Relaxed surfaces of Sn4InTe (R-3m)

Miller indices refer to the conventional cell with roughly a = 4.5 Å, c = 70.7 Å. A slab's termination, or an adsorbate's site, needn't be the most stable one. Unless it was free, the lattice is the bulk crystal's, which may come from another functional.

A (0001) slab (2 In, 8 Sn and 2 Te atoms), relaxed in RPBE:
12
Lattice="4.571 0 0 -2.2855 3.9586 0 0 0 35.1505" pbc="T T F"
Te 0 0 6.922
In 2.285 1.32 8.229
Sn 2.285 1.32 11.113
Sn 0 2.639 12.166
Sn 0 2.639 15.063
Sn 0 0 16.127
Sn 0 0 19.024
Sn 2.285 1.32 20.087
Sn 2.285 1.32 22.985
Sn 0 2.639 24.037
In 0 2.639 26.922
Te 0 0 28.229

A (0001) slab with CO added as an adsorbate (1 C, 6 In, 1 O, 24 Sn and 6 Te atoms), relaxed in RPBE with the first 30 atoms held:
38
Lattice="0 7.9172 0 -6.8565 3.9586 0 0 0 35.1505" pbc="T T F"
Te 0 0 5.672
Te -2.285 3.959 5.672
Te -4.571 7.917 5.672
In -2.285 1.32 6.979
In -4.571 5.278 6.979
In 0 5.278 6.979
Sn -2.285 1.32 9.863
Sn -4.571 5.278 9.863
Sn 0 5.278 9.863
Sn -4.571 2.639 10.916
Sn 0 2.639 10.916
Sn -2.285 6.598 10.916
Sn -4.571 2.639 13.813
Sn 0 2.639 13.813
Sn -2.285 6.598 13.813
Sn 0 0 14.877
Sn -2.285 3.959 14.877
Sn -4.571 7.917 14.877
Sn 0 0 17.774
Sn -2.285 3.959 17.774
Sn -4.571 7.917 17.774
Sn -2.285 1.32 18.837
Sn -4.571 5.278 18.837
Sn 0 5.278 18.837
Sn -2.285 1.32 21.735
Sn -4.571 5.278 21.735
Sn 0 5.278 21.735
Sn -4.571 2.639 22.787
Sn 0 2.639 22.787
Sn -2.285 6.598 22.787
In -4.57 2.64 25.671
In -0.002 2.64 25.672
In -2.286 6.596 25.672
Te 0 0 26.977
Te -2.286 3.959 26.98
Te -4.571 7.917 26.978
O -4.512 2.964 31.156
C -5.215 10.038 31.464

A (0001) slab with CO2H added as an adsorbate (1 C, 1 H, 6 In, 2 O, 24 Sn and 6 Te atoms), relaxed in RPBE with the first 30 atoms held:
40
Lattice="0 7.9172 0 -6.8565 3.9586 0 0 0 35.1505" pbc="T T F"
Te 0 0 5.672
Te -2.285 3.959 5.672
Te -4.571 7.917 5.672
In -2.285 1.32 6.979
In -4.571 5.278 6.979
In 0 5.278 6.979
Sn -2.285 1.32 9.863
Sn -4.571 5.278 9.863
Sn 0 5.278 9.863
Sn -4.571 2.639 10.916
Sn 0 2.639 10.916
Sn -2.285 6.598 10.916
Sn -4.571 2.639 13.813
Sn 0 2.639 13.813
Sn -2.285 6.598 13.813
Sn 0 0 14.877
Sn -2.285 3.959 14.877
Sn -4.571 7.917 14.877
Sn 0 0 17.774
Sn -2.285 3.959 17.774
Sn -4.571 7.917 17.774
Sn -2.285 1.32 18.837
Sn -4.571 5.278 18.837
Sn 0 5.278 18.837
Sn -2.285 1.32 21.735
Sn -4.571 5.278 21.735
Sn 0 5.278 21.735
Sn -4.571 2.639 22.787
Sn 0 2.639 22.787
Sn -2.285 6.598 22.787
In -2.512 6.447 25.688
In -6.852 6.857 25.698
In -4.344 10.41 25.684
Te -0.007 0.006 26.774
Te -2.303 3.943 27.197
Te -4.551 7.915 27.197
C -0.019 7.812 29.011
O -6.718 5.103 29.517
O -0.142 6.797 29.647
H -6.725 5.019 30.496
